Relaxed crystal structures

YSi3 (I4/mmm), relaxed in r2SCAN+rVV10:
{"group": "I4/mmm", "cell": {"a": 7.195, "c": 10.837}, "sites": [["Y", "4d", 0, 0.5, 0.25], ["Y", "4e", 0, 0, 0.1706], ["Si", "8i", 0.3284, 0, 0], ["Si", "16m", 0.187, 0.187, 0.3892]]}

La3Y2Bi3 (P63/mcm), relaxed in r2SCAN+rVV10:
{"group": "P6_3/mcm", "cell": {"a": 9.461, "c": 6.615}, "sites": [["La", "6g", 0.2487, 0, 0.25], ["Y", "4d", "1/3", "2/3", 0], ["Bi", "6g", 0.6069, 0, 0.25]]}

YTh3 (C2/m), relaxed in r2SCAN+rVV10:
{"group": "C2/m", "cell": {"a": 11.783, "b": 3.545, "c": 6.133, "beta": 99.89}, "sites": [["Y", "2a", 0, 0, 0], ["Th", "2d", 0, 0.5, 0.5], ["Th", "4i", 0.2501, 0, 0.7514]]}

YTh3 (Pm-3m), relaxed in r2SCAN+rVV10:
{"group": "Pm-3m", "cell": {"a": 5.023}, "sites": [["Y", "1a", 0, 0, 0], ["Th", "3c", 0, 0.5, 0.5]]}

Y2GeAs (R-3m), relaxed in r2SCAN+rVV10:
{"group": "R-3m", "cell": {"a": 4.022, "c": 21.181}, "sites": [["Y", "6c", 0, 0, 0.2468], ["Ge", "3a", 0, 0, 0], ["As", "3b", 0, 0, 0.5]]}
